Relaxed structures from a DFT study of interstitial Se inside the layer in free-standing monolayer MoSSe (Janus 2H)

They can include metastable forms and reference structures, such as a clean host or a free molecule. Learned potentials proposed many of the starting structures, and made any amorphous part.

A slab (Mo36S36Se37, charge +2), relaxed in r2SCAN+rVV10:
109
Lattice="19.4219 0 0 -9.7109 16.8198 0 0 0 19" pbc="T T F"
Se -7.773 15.706 7.541
Se -1.627 4.869 7.735
Se 4.686 15.801 7.735
Se 6.473 1.882 7.802
Se 9.715 1.885 7.788
Se 12.978 1.874 7.812
Se 1.628 4.744 7.812
Se 4.864 4.66 7.817
Se 8.099 4.676 7.792
Se 11.336 4.672 7.791
Se 14.58 4.65 7.812
Se -3.259 7.526 7.778
Se 0.017 7.546 7.777
Se 3.259 7.487 7.788
Se 6.49 7.47 7.79
Se 9.714 7.473 7.791
Se 12.939 7.47 7.788
Se -4.856 10.277 7.776
Se -1.618 10.294 7.761
Se 1.618 10.283 7.764
Se 4.861 10.26 7.787
Se 8.11 10.283 7.816
Se 11.321 10.279 7.801
Se -6.425 13.03 7.817
Se 3.189 13.039 7.777
Se 6.421 13.044 7.812
Se -3.208 13.07 7.761
Se -0.009 13.081 7.761
Se -4.782 15.876 7.818
Se -1.613 15.893 7.777
Se 1.568 15.886 7.778
Se 16.31 1.801 7.942
Se 3.195 1.87 7.89
Se 0.008 2.048 7.875
Se 9.693 13.124 7.889
Se 7.946 15.796 7.875
Mo 6.525 0.016 9.5
Mo 9.694 0.006 9.477
Mo 4.876 2.794 9.523
Mo 8.1 2.812 9.489
Mo 11.338 2.805 9.486
Mo 14.582 2.799 9.522
Mo -1.584 3.228 9.547
Mo 3.253 5.642 9.501
Mo 6.488 5.611 9.491
Mo 9.718 5.606 9.484
Mo 12.954 5.605 9.485
Mo -3.251 5.686 9.493
Mo 0 5.72 9.498
Mo -4.866 8.428 9.476
Mo 1.634 8.445 9.475
Mo 4.871 8.405 9.485
Mo 8.1 8.401 9.491
Mo 11.329 8.405 9.488
Mo -1.621 8.452 9.468
Mo -3.225 11.216 9.466
Mo -0.002 11.219 9.46
Mo 3.218 11.189 9.475
Mo 6.456 11.188 9.5
Mo 9.733 11.206 9.522
Mo 12.963 11.167 9.499
Mo -4.783 13.979 9.486
Mo -1.611 14.011 9.466
Mo 1.585 14.004 9.469
Mo 4.762 13.967 9.498
Mo 6.128 16.584 9.547
Mo 3.166 16.799 9.493
Mo 18.14 0.745 9.607
Mo 1.65 2.959 9.568
Mo 7.978 13.918 9.568
Mo -7.96 14 9.552
Mo -6.39 16.719 9.552
Se -8.84 16.321 9.701
S 16.287 1.815 11.008
S 3.23 1.885 11.037
S 6.505 1.877 11.036
S 9.717 1.876 11.007
S 12.945 1.871 11.017
S 4.877 4.684 11.021
S 8.106 4.678 11.014
S 11.333 4.674 11.008
S 14.566 4.68 11.017
S -3.254 7.547 11.008
S 3.251 7.51 11.013
S 6.486 7.473 11.016
S 9.716 7.467 11.013
S 12.948 7.473 11.006
S 0.011 7.574 11.013
S -4.83 10.268 11.008
S -1.613 10.301 10.997
S 1.606 10.291 11.003
S 4.837 10.256 11.013
S 8.097 10.26 11.021
S 11.342 10.254 11.035
S -6.369 12.997 11.028
S 3.162 13.029 11.013
S -3.186 13.057 11.014
S -0.012 13.073 10.997
S 9.698 13.085 11.037
S -4.726 15.843 11.029
S -1.593 15.874 11.009
S 1.553 15.871 11.008
S -0.035 2.172 11.133
S 1.633 4.808 11.056
S -1.637 4.943 11.124
S 6.368 13.008 11.056
S 4.617 15.772 11.124
S 7.818 15.771 11.133
S -7.654 15.636 11.459

A slab (Mo36S36Se37), relaxed in r2SCAN+rVV10:
109
Lattice="19.4219 0 0 -9.7109 16.8198 0 0 0 19" pbc="T T F"
Se 9.713 1.863 7.634
Se 8.089 4.676 7.634
Se 11.337 4.676 7.633
Se 6.452 1.856 7.685
Se 12.974 1.856 7.684
Se 4.839 4.673 7.675
Se 14.586 4.672 7.675
Se -3.229 7.48 7.687
Se 0.001 7.465 7.699
Se 3.232 7.48 7.687
Se 6.467 7.492 7.675
Se 9.713 7.504 7.684
Se 12.958 7.492 7.675
Se -1.627 10.285 7.699
Se 1.63 10.285 7.699
Se 0.002 13.075 7.687
Se -1.626 15.871 7.675
Se 1.63 15.871 7.675
Se 3.197 1.849 7.827
Se 16.229 1.848 7.826
Se -1.603 4.636 7.767
Se 1.606 4.636 7.767
Se -4.879 10.31 7.767
Se 4.882 10.31 7.767
Se 8.091 10.326 7.826
Se 11.334 10.326 7.826
Se -3.274 13.089 7.767
Se 3.278 13.09 7.766
Se -4.892 15.861 7.827
Se 4.897 15.86 7.826
Se 0.002 1.801 7.942
Se -6.531 13.117 7.943
Se 6.536 13.117 7.942
Se 9.714 13.147 8.269
Se -8.146 15.854 8.27
Se 8.152 15.853 8.269
Mo 9.713 0.003 9.345
Mo 8.103 2.809 9.33
Mo 11.323 2.809 9.33
Mo 6.478 5.606 9.345
Mo 9.713 5.597 9.33
Mo 12.948 5.606 9.344
Mo 6.526 -0.001 9.405
Mo 12.901 -0.001 9.404
Mo 4.881 2.848 9.406
Mo 14.545 2.847 9.404
Mo -3.246 5.629 9.393
Mo 0.001 5.639 9.43
Mo 3.249 5.63 9.393
Mo -4.84 8.39 9.393
Mo -1.612 8.413 9.384
Mo 1.615 8.414 9.384
Mo 4.843 8.391 9.393
Mo 8.068 8.368 9.405
Mo 11.357 8.368 9.405
Mo -3.208 11.198 9.43
Mo 0.002 11.208 9.384
Mo 3.212 11.198 9.43
Mo -1.592 14.015 9.393
Mo 1.596 14.015 9.393
Mo 3.398 0.092 9.614
Mo 16.029 0.092 9.612
Mo -1.612 2.864 9.559
Mo 1.616 2.865 9.559
Mo 9.713 11.031 9.613
Mo -6.417 11.187 9.559
Mo 6.421 11.187 9.559
Mo -4.803 13.983 9.559
Mo 4.808 13.983 9.558
Mo 0.002 0.315 9.932
Mo -7.818 13.86 9.933
Mo 7.823 13.86 9.932
S 6.53 1.901 10.892
S 9.713 1.882 10.853
S 12.896 1.901 10.892
S 4.892 4.717 10.904
S 8.106 4.666 10.853
S 11.32 4.666 10.853
S 14.533 4.716 10.903
S 6.455 7.424 10.904
S 9.713 7.413 10.892
S 12.97 7.424 10.904
S -3.226 7.481 10.914
S 0.001 7.512 10.926
S 3.229 7.482 10.915
S -1.586 10.262 10.926
S 1.59 10.262 10.926
S 0.002 13.072 10.914
S -1.561 15.894 10.904
S 1.566 15.895 10.903
S 3.348 2.023 11.036
S 16.078 2.022 11.035
S -1.647 4.789 10.978
S 1.649 4.789 10.979
S 8.016 10.108 11.035
S 11.41 10.108 11.035
S -4.768 10.195 10.979
S 4.771 10.196 10.979
S -3.119 13.05 10.979
S 3.124 13.051 10.978
S -4.665 15.904 11.036
S 4.671 15.904 11.035
Se 9.714 14.952 11.076
S 0.001 2.204 11.273
S -6.182 12.915 11.274
S 6.187 12.916 11.273
S 9.712 12.542 11.366
S -7.621 16.156 11.367
S 7.627 16.156 11.365

A slab (Mo36S36Se37), relaxed in r2SCAN+rVV10:
109
Lattice="19.4219 0 0 -9.7109 16.8198 0 0 0 19" pbc="T T F"
Se -7.749 15.686 7.516
Se -1.627 4.873 7.738
Se -1.617 10.29 7.75
Se 4.677 15.791 7.738
Se 6.464 1.877 7.809
Se 9.716 1.88 7.789
Se 12.984 1.866 7.813
Se 14.587 4.641 7.812
Se 1.631 4.736 7.809
Se 4.853 4.653 7.82
Se 8.095 4.671 7.796
Se 11.338 4.666 7.796
Se -3.257 7.525 7.77
Se 0.018 7.545 7.767
Se 3.256 7.485 7.781
Se 6.488 7.466 7.795
Se 9.713 7.472 7.796
Se 12.94 7.465 7.788
Se -4.853 10.27 7.766
Se 1.615 10.28 7.752
Se 4.856 10.257 7.781
Se 8.107 10.289 7.819
Se 11.317 10.282 7.809
Se -6.417 13.023 7.816
Se 3.185 13.03 7.767
Se 6.425 13.038 7.81
Se -3.204 13.062 7.753
Se -0.01 13.074 7.75
Se -4.777 15.865 7.816
Se -1.611 15.887 7.767
Se 1.565 15.877 7.77
Se 3.193 1.839 7.887
Se 16.318 1.791 7.948
Se 0.007 2.048 7.891
Se 9.714 13.134 7.887
Se 7.941 15.789 7.892
Mo -0.004 11.215 9.448
Mo 4.862 2.79 9.524
Mo 8.101 2.805 9.488
Mo 11.341 2.796 9.485
Mo 14.594 2.787 9.521
Mo -1.583 3.22 9.546
Mo 6.482 5.603 9.491
Mo 9.717 5.602 9.485
Mo 12.959 5.599 9.484
Mo -3.247 5.696 9.488
Mo -0.002 5.735 9.491
Mo 3.245 5.651 9.497
Mo -4.86 8.426 9.47
Mo 1.631 8.448 9.465
Mo 4.861 8.406 9.479
Mo 8.099 8.403 9.491
Mo 11.331 8.4 9.488
Mo -1.617 8.455 9.458
Mo -6.438 11.161 9.495
Mo -3.22 11.206 9.456
Mo 3.21 11.183 9.465
Mo 6.439 11.182 9.497
Mo 9.725 11.213 9.523
Mo -4.769 13.966 9.48
Mo -1.605 14.004 9.456
Mo 1.58 13.991 9.458
Mo 4.743 13.953 9.492
Mo 6.131 16.579 9.547
Mo -3.175 16.814 9.495
Mo -0.017 16.815 9.471
Mo 3.154 16.783 9.489
Mo 18.143 0.738 9.617
Mo 1.641 2.956 9.569
Mo 7.971 13.92 9.569
Mo -7.939 13.994 9.554
Mo -6.378 16.697 9.554
Se -8.836 16.314 9.727
S 3.232 1.846 11.03
S 16.288 1.809 11.005
S 6.499 1.867 11.024
S 9.718 1.865 11.002
S 12.949 1.857 11.013
S 4.862 4.681 11.017
S 8.102 4.672 11.011
S 11.337 4.667 11.004
S 14.577 4.676 11.013
S 3.243 7.514 11.007
S 6.479 7.472 11.009
S 9.716 7.466 11.011
S 12.954 7.47 11.001
S -3.247 7.551 11.001
S 0.011 7.581 11.005
S -4.819 10.262 11.006
S -1.61 10.298 10.987
S 1.599 10.289 10.994
S 4.825 10.253 11.007
S 8.087 10.268 11.017
S 11.343 10.257 11.024
S -6.349 12.984 11.024
S -3.175 13.045 11.004
S 3.151 13.018 11.006
S -0.013 13.064 10.987
S 9.727 13.096 11.03
S -4.709 15.824 11.025
S -1.586 15.861 11.007
S 1.547 15.855 11.001
S -0.032 2.186 11.129
S 1.628 4.816 11.051
S -1.632 4.957 11.11
S 6.354 13.001 11.051
S 4.602 15.754 11.11
S 7.802 15.754 11.129
S -7.602 15.601 11.484

A slab (Mo36S36Se37, net moment 2 μB), relaxed in r2SCAN+rVV10:
109
Lattice="19.4219 0 0 -9.7109 16.8198 0 0 0 19" pbc="T T F"
Se -7.739 15.686 7.521
Se -1.62 4.864 7.743
Se -1.616 10.292 7.747
Se -3.195 13.063 7.746
Se -0.006 13.08 7.747
Se 4.692 15.797 7.743
Se 6.463 1.887 7.808
Se 9.717 1.888 7.789
Se 12.987 1.871 7.817
Se 14.589 4.644 7.817
Se 4.853 4.662 7.822
Se 8.095 4.678 7.799
Se 11.338 4.672 7.798
Se 1.63 4.763 7.792
Se -3.256 7.521 7.772
Se 3.256 7.495 7.781
Se 6.487 7.473 7.796
Se 9.711 7.478 7.799
Se 12.938 7.467 7.789
Se 0.015 7.551 7.767
Se -4.853 10.269 7.767
Se 1.614 10.286 7.751
Se 4.852 10.259 7.781
Se 8.104 10.294 7.822
Se 11.312 10.287 7.808
Se -6.408 13.021 7.806
Se 3.183 13.038 7.767
Se 6.405 13.033 7.792
Se -4.766 15.867 7.807
Se -1.605 15.895 7.767
Se 1.573 15.886 7.772
Se 3.19 1.842 7.903
Se 0.025 2.038 7.902
Se 9.715 13.144 7.904
Se 7.961 15.785 7.902
Se 16.326 1.792 7.956
Mo -0.004 11.22 9.445
Mo 6.537 0.004 9.492
Mo 9.7 0.003 9.47
Mo 4.866 2.8 9.526
Mo 8.101 2.811 9.489
Mo 11.342 2.802 9.487
Mo 14.594 2.792 9.526
Mo 6.48 5.611 9.494
Mo 9.718 5.607 9.488
Mo 12.959 5.603 9.487
Mo -3.244 5.69 9.492
Mo 0.001 5.743 9.495
Mo 3.244 5.665 9.499
Mo -4.859 8.424 9.47
Mo 4.859 8.412 9.481
Mo 8.096 8.409 9.494
Mo 11.331 8.406 9.489
Mo -1.619 8.459 9.458
Mo 1.628 8.455 9.464
Mo -6.442 11.163 9.492
Mo -3.216 11.209 9.452
Mo 3.207 11.189 9.464
Mo 6.431 11.185 9.5
Mo 9.723 11.213 9.526
Mo -4.758 13.965 9.473
Mo -1.601 14.007 9.452
Mo 1.58 13.999 9.458
Mo 4.741 13.954 9.495
Mo 3.165 16.791 9.492
Mo 18.162 0.731 9.623
Mo 1.652 3.025 9.575
Mo -1.572 3.218 9.554
Mo 7.92 13.883 9.575
Mo -7.912 14.001 9.551
Mo 6.141 16.579 9.554
Mo -6.367 16.68 9.551
Se -8.821 16.309 9.731
S 3.223 1.846 11.017
S 16.293 1.811 11.009
S 6.498 1.872 11.027
S 9.719 1.871 11.003
S 12.951 1.863 11.016
S 4.86 4.69 11.019
S 8.102 4.677 11.013
S 11.337 4.672 11.008
S 14.577 4.679 11.016
S 3.242 7.527 11.009
S 6.476 7.479 11.012
S 9.715 7.472 11.013
S 12.954 7.474 11.003
S -3.246 7.55 11.001
S 0.008 7.591 11.006
S -4.818 10.264 11
S -1.61 10.303 10.985
S 1.597 10.296 10.993
S 4.818 10.255 11.009
S 8.083 10.273 11.019
S 11.343 10.263 11.027
S -6.334 12.984 11.021
S -3.168 13.047 11.001
S 3.144 13.024 11.006
S -0.012 13.069 10.985
S 9.728 13.114 11.017
S -4.697 15.821 11.021
S -1.583 15.867 11
S 1.553 15.863 11.001
S -0.018 2.177 11.129
S 1.63 4.853 11.078
S -1.627 4.953 11.115
S 6.326 12.988 11.078
S 4.612 15.759 11.115
S 7.819 15.754 11.129
S -7.594 15.603 11.479

A slab (Mo36S36Se37, net moment 2 μB), relaxed in r2SCAN+rVV10:
109
Lattice="19.4219 0 0 -9.7109 16.8198 0 0 0 19" pbc="T T F"
Se 9.971 12.788 7.443
Se 7.97 16.257 7.444
Se 0.026 2.076 7.634
Se -6.282 13.001 7.633
Se -7.942 15.974 7.597
Se 3.284 1.933 7.721
Se -4.776 15.894 7.72
Se 12.937 1.847 7.849
Se 6.509 1.889 7.786
Se 9.726 1.871 7.829
Se 16.139 1.9 7.792
Se -1.637 4.734 7.761
Se 4.883 4.707 7.798
Se 8.102 4.684 7.829
Se 11.322 4.668 7.831
Se 14.549 4.676 7.806
Se 1.645 4.753 7.757
Se -3.233 7.477 7.787
Se 0.01 7.505 7.792
Se 3.248 7.506 7.826
Se 9.687 7.476 7.849
Se 12.943 7.457 7.806
Se -4.811 10.231 7.76
Se 11.333 10.222 7.792
Se -1.587 10.272 7.791
Se -3.154 13.064 7.755
Se 0.032 13.076 7.826
Se -1.574 15.891 7.798
Se 6.471 7.49 7.867
Se 1.637 10.289 7.857
Se 4.854 10.297 7.948
Se 8 10.282 7.934
Se 3.252 13.072 7.948
Se 4.812 15.804 7.934
Se 1.629 15.875 7.867
Se 6.526 13.112 8.245
Se 9.3 14.714 8.778
Mo -0.014 0.257 9.29
Mo -7.877 13.877 9.288
Mo 3.289 0.03 9.37
Mo -1.601 2.86 9.429
Mo 1.633 2.86 9.408
Mo -6.416 11.199 9.428
Mo -4.799 14 9.407
Mo 6.494 0.003 9.46
Mo 9.709 0.007 9.526
Mo 16.161 0.035 9.507
Mo 4.869 2.819 9.46
Mo 8.1 2.808 9.508
Mo 11.328 2.808 9.529
Mo 14.56 2.828 9.511
Mo -3.242 5.621 9.482
Mo -0.001 5.629 9.461
Mo 3.243 5.619 9.488
Mo 6.479 5.602 9.526
Mo 9.715 5.602 9.529
Mo 12.949 5.607 9.51
Mo -4.846 8.398 9.482
Mo -1.619 8.409 9.486
Mo 1.605 8.402 9.521
Mo 11.348 8.391 9.511
Mo -3.218 11.2 9.461
Mo -0.013 11.205 9.52
Mo 9.73 11.174 9.506
Mo -1.604 14.015 9.487
Mo 12.93 0.007 9.576
Mo 4.827 8.376 9.571
Mo 8.09 8.39 9.576
Mo 3.189 11.185 9.617
Mo 1.576 14.008 9.571
Mo 6.396 11.126 9.747
Mo 4.742 13.993 9.747
Mo 7.702 13.791 10.298
S -8.103 15.879 10.769
S 0.031 1.949 10.947
S 3.229 1.858 10.931
S -6.39 13.068 10.944
S -4.869 15.883 10.93
S 6.463 1.862 10.998
S 9.702 1.876 11.046
S 16.214 1.917 10.995
S -1.612 4.689 10.986
S 1.616 4.677 10.978
S 4.845 4.653 11.016
S 8.095 4.66 11.046
S 11.338 4.677 11.047
S 14.577 4.688 11.029
S -3.235 7.477 11.011
S -0.022 7.461 11.019
S 12.968 7.476 11.029
S -4.837 10.276 10.985
S -1.642 10.267 11.018
S 11.386 10.28 10.994
S 9.897 13.026 11.028
S -3.234 13.077 10.977
S -1.64 15.885 11.016
S 8.137 16.074 11.03
S 12.95 1.902 11.06
S 3.197 7.433 11.056
S 6.466 7.437 11.081
S 9.741 7.46 11.061
S 1.548 10.238 11.083
S 8.159 10.234 11.119
S -0.057 13.068 11.056
S 1.581 15.897 11.081
S 4.849 15.965 11.119
S 4.742 10.154 11.168
S 3.072 13.046 11.168
S 6.033 12.827 11.557

A slab (Mo36S36Se37, charge +1, net moment 1 μB), relaxed in r2SCAN+rVV10:
109
Lattice="19.4219 0 0 -9.7109 16.8198 0 0 0 19" pbc="T T F"
Se -7.761 15.695 7.524
Se -1.625 4.868 7.736
Se 4.681 15.793 7.736
Se 6.468 1.878 7.802
Se 9.714 1.881 7.785
Se 12.98 1.868 7.81
Se 14.583 4.644 7.81
Se 1.629 4.737 7.809
Se 4.858 4.655 7.815
Se 8.097 4.673 7.791
Se 11.336 4.668 7.791
Se -3.258 7.523 7.772
Se 0.018 7.544 7.769
Se 3.258 7.484 7.782
Se 6.489 7.467 7.79
Se 9.713 7.472 7.791
Se 12.939 7.466 7.785
Se -4.855 10.271 7.769
Se -1.617 10.29 7.753
Se 1.617 10.28 7.756
Se 4.859 10.257 7.782
Se 8.109 10.286 7.816
Se 11.319 10.28 7.803
Se -6.42 13.025 7.815
Se 3.186 13.032 7.769
Se 6.423 13.041 7.809
Se -3.205 13.064 7.754
Se -0.009 13.075 7.753
Se -4.779 15.867 7.814
Se -1.612 15.888 7.769
Se 1.567 15.88 7.772
Se 16.312 1.795 7.945
Se 3.193 1.85 7.887
Se 0.007 2.041 7.883
Se 9.704 13.131 7.888
Se 7.944 15.793 7.882
Mo 6.53 0.003 9.494
Mo 9.694 -0.001 9.471
Mo 4.869 2.791 9.52
Mo 8.1 2.808 9.485
Mo 11.338 2.799 9.482
Mo 14.586 2.792 9.52
Mo -1.581 3.22 9.546
Mo 3.25 5.644 9.497
Mo 6.485 5.606 9.488
Mo 9.717 5.603 9.482
Mo 12.956 5.601 9.482
Mo -3.249 5.687 9.489
Mo -0.001 5.728 9.493
Mo -4.863 8.425 9.471
Mo 1.632 8.444 9.468
Mo 4.866 8.404 9.479
Mo 8.099 8.402 9.488
Mo 11.33 8.401 9.485
Mo -1.619 8.452 9.461
Mo -3.222 11.209 9.458
Mo -0.003 11.215 9.451
Mo 3.214 11.184 9.468
Mo 6.448 11.184 9.497
Mo 9.729 11.209 9.521
Mo 12.974 11.163 9.495
Mo -4.774 13.97 9.48
Mo -1.607 14.005 9.458
Mo 1.582 13.996 9.461
Mo 4.749 13.957 9.493
Mo 6.13 16.579 9.546
Mo 3.16 16.79 9.489
Mo 18.142 0.738 9.613
Mo 1.646 2.957 9.568
Mo 7.973 13.917 9.568
Mo -7.945 13.999 9.553
Mo -6.385 16.701 9.552
Se -8.836 16.314 9.718
S 16.285 1.81 11.005
S 3.232 1.862 11.031
S 6.502 1.87 11.027
S 9.717 1.869 11.001
S 12.945 1.863 11.013
S 4.87 4.681 11.017
S 8.104 4.674 11.009
S 11.334 4.67 11.003
S 14.57 4.677 11.013
S -3.251 7.546 11.002
S 3.248 7.51 11.008
S 6.482 7.471 11.01
S 9.716 7.465 11.009
S 12.951 7.47 11.001
S 0.011 7.577 11.008
S -4.824 10.263 11.004
S -1.611 10.297 10.989
S 1.602 10.288 10.996
S 4.831 10.253 11.008
S 8.092 10.263 11.017
S 11.342 10.254 11.027
S -6.356 12.989 11.024
S -3.179 13.049 11.006
S 3.154 13.021 11.008
S -0.013 13.066 10.989
S 9.714 13.091 11.032
S -4.715 15.831 11.024
S -1.589 15.866 11.004
S 1.55 15.862 11.002
S -0.034 2.175 11.131
S 1.63 4.811 11.053
S -1.633 4.947 11.114
S 6.359 13.003 11.053
S 4.608 15.761 11.115
S 7.808 15.762 11.132
S -7.625 15.616 11.476

A slab (Mo36S36Se37, charge +1, net moment 3 μB), relaxed in r2SCAN+rVV10:
109
Lattice="19.4219 0 0 -9.7109 16.8198 0 0 0 19" pbc="T T F"
Se 10.033 12.727 7.442
Se 7.965 16.333 7.45
Se -7.913 15.995 7.599
Se 0.059 2.07 7.672
Se -6.274 13.032 7.665
Se -4.755 15.908 7.749
Se 3.306 1.946 7.752
Se 6.521 1.896 7.821
Se 16.159 1.898 7.789
Se -1.627 4.725 7.79
Se 4.888 4.711 7.838
Se 14.552 4.67 7.827
Se 1.653 4.753 7.793
Se -3.235 7.474 7.816
Se 0.007 7.5 7.832
Se 12.941 7.459 7.827
Se -4.814 10.242 7.786
Se 11.343 10.23 7.786
Se -1.593 10.27 7.83
Se -3.151 13.07 7.788
Se -1.568 15.893 7.835
Se 12.935 1.84 7.87
Se 9.729 1.87 7.86
Se 8.104 4.685 7.861
Se 11.324 4.667 7.853
Se 3.242 7.499 7.869
Se 6.465 7.485 7.902
Se 9.681 7.474 7.871
Se 1.625 10.281 7.898
Se 0.024 13.073 7.866
Se 1.625 15.87 7.9
Se 4.832 10.277 7.979
Se 7.988 10.271 7.955
Se 3.226 13.061 7.979
Se 4.802 15.797 7.957
Se 6.45 13.068 8.224
Se 9.159 14.63 8.565
Mo 0.034 0.2 9.295
Mo -7.911 13.948 9.282
Mo 3.301 0.037 9.395
Mo 1.652 2.856 9.442
Mo -6.433 11.216 9.444
Mo -4.795 14.018 9.436
Mo 6.504 0.012 9.497
Mo 16.168 0.022 9.524
Mo -1.593 2.837 9.451
Mo 4.883 2.822 9.5
Mo 8.11 2.812 9.544
Mo 14.57 2.809 9.525
Mo 0.001 5.618 9.498
Mo 3.245 5.614 9.531
Mo 12.95 5.605 9.529
Mo 16.181 5.609 9.507
Mo -1.628 8.404 9.522
Mo 11.339 8.404 9.525
Mo 14.567 8.403 9.505
Mo -3.227 11.207 9.494
Mo 9.724 11.179 9.518
Mo -1.608 14.018 9.528
Mo 9.715 0.009 9.563
Mo 12.932 0.004 9.603
Mo 11.336 2.809 9.554
Mo 6.486 5.603 9.565
Mo 9.721 5.605 9.555
Mo 1.599 8.396 9.564
Mo 4.824 8.369 9.612
Mo 8.089 8.391 9.603
Mo -0.022 11.202 9.563
Mo 1.568 14.008 9.61
Mo 3.18 11.179 9.655
Mo 6.387 11.117 9.766
Mo 4.729 13.988 9.767
Mo 7.682 13.782 10.246
S -8.092 15.881 10.802
S 0.043 1.909 10.948
S -6.424 13.1 10.935
S 3.243 1.858 10.968
S 6.477 1.868 11.039
S 16.222 1.894 11.016
S -1.613 4.667 11.011
S 1.617 4.666 11.019
S 14.576 4.672 11.046
S -3.249 7.468 11.037
S 12.956 7.479 11.046
S -4.858 10.286 11.007
S 11.373 10.294 11.013
S -3.246 13.083 11.014
S 9.875 13.067 10.996
S -4.861 15.893 10.965
S 8.166 16.032 11.005
S 9.715 1.882 11.08
S 12.96 1.901 11.084
S 4.854 4.655 11.058
S 8.107 4.666 11.081
S 11.346 4.679 11.073
S 3.194 7.427 11.1
S 6.472 7.439 11.118
S -0.031 7.451 11.057
S 9.746 7.466 11.085
S 1.54 10.234 11.126
S 8.158 10.24 11.14
S -1.656 10.264 11.055
S -0.064 13.068 11.098
S -1.634 15.89 11.055
S 1.586 15.9 11.117
S 4.855 15.959 11.142
S 4.741 10.152 11.203
S 3.07 13.044 11.203
S 6.049 12.835 11.558

A slab (Mo36S36Se37, charge +2), relaxed in HSE06:
109
Lattice="19.289 0 0 -9.6445 16.7047 0 0 0 19" pbc="T T F"
Se -7.718 15.592 7.558
Se -1.614 4.834 7.744
Se 4.652 15.685 7.745
Se 6.431 1.864 7.805
Se 9.649 1.868 7.792
Se 12.89 1.856 7.819
Se 4.831 4.624 7.823
Se 8.044 4.641 7.795
Se 11.259 4.636 7.795
Se 14.482 4.613 7.819
Se 1.617 4.709 7.819
Se 3.237 7.432 7.791
Se 6.446 7.415 7.794
Se 9.648 7.418 7.795
Se 12.851 7.415 7.792
Se -3.237 7.471 7.781
Se 0.018 7.492 7.78
Se -4.823 10.203 7.779
Se -1.607 10.22 7.763
Se 1.607 10.209 7.765
Se 4.827 10.185 7.791
Se 8.055 10.208 7.823
Se 11.245 10.203 7.805
Se -6.383 12.938 7.824
Se 3.166 12.944 7.78
Se 6.376 12.95 7.819
Se -3.187 12.977 7.763
Se -0.01 12.987 7.763
Se -4.752 15.763 7.824
Se -1.603 15.78 7.779
Se 1.556 15.772 7.781
Se 3.174 1.857 7.898
Se 0.009 2.035 7.894
Se 9.623 13.027 7.898
Se 7.888 15.68 7.894
Se 16.207 1.779 7.954
Mo 6.481 0.01 9.496
Mo 9.627 0 9.472
Mo 4.846 2.77 9.521
Mo 8.045 2.789 9.484
Mo 11.261 2.781 9.482
Mo 14.483 2.775 9.522
Mo -1.571 3.204 9.549
Mo -3.228 5.646 9.491
Mo 3.23 5.602 9.498
Mo 6.445 5.569 9.487
Mo 9.653 5.563 9.48
Mo 12.866 5.562 9.482
Mo 0.002 5.683 9.495
Mo 4.837 8.344 9.48
Mo 8.044 8.339 9.487
Mo 11.252 8.343 9.485
Mo -4.831 8.367 9.472
Mo -1.609 8.392 9.463
Mo 1.622 8.385 9.47
Mo -3.202 11.136 9.46
Mo -0.003 11.138 9.453
Mo 3.194 11.108 9.47
Mo 6.408 11.107 9.498
Mo 9.668 11.122 9.521
Mo 12.876 11.087 9.496
Mo -4.748 13.878 9.483
Mo -1.6 13.91 9.46
Mo 1.572 13.902 9.463
Mo 4.724 13.862 9.496
Mo 6.084 16.464 9.549
Mo 3.141 16.678 9.491
Mo 18.014 0.736 9.614
Mo 1.645 2.941 9.57
Mo 7.92 13.81 9.571
Mo -7.907 13.897 9.553
Mo -6.344 16.603 9.553
Se -8.776 16.204 9.712
S 16.182 1.794 11.001
S 3.214 1.875 11.031
S 6.465 1.859 11.026
S 9.651 1.857 10.994
S 12.854 1.854 11.007
S 4.846 4.649 11.011
S 8.052 4.642 11.002
S 11.256 4.638 10.997
S 14.466 4.646 11.007
S 1.623 4.779 11.05
S 6.441 7.418 11.005
S 9.65 7.41 11.002
S 12.861 7.418 10.994
S -3.231 7.495 10.997
S 0.011 7.524 11.002
S 3.229 7.457 11.002
S -4.795 10.194 10.997
S -1.602 10.227 10.984
S 1.593 10.217 10.991
S 4.801 10.18 11.002
S 8.041 10.183 11.011
S 11.267 10.176 11.026
S -6.321 12.902 11.019
S 3.135 12.933 11.002
S 6.318 12.91 11.05
S -3.162 12.962 11.002
S -0.013 12.978 10.984
S 9.628 12.984 11.031
S -4.69 15.727 11.019
S -1.581 15.76 10.997
S 1.539 15.755 10.997
S -0.035 2.164 11.125
S -1.624 4.915 11.113
S 4.576 15.654 11.113
S 7.754 15.653 11.125
S -7.596 15.522 11.442
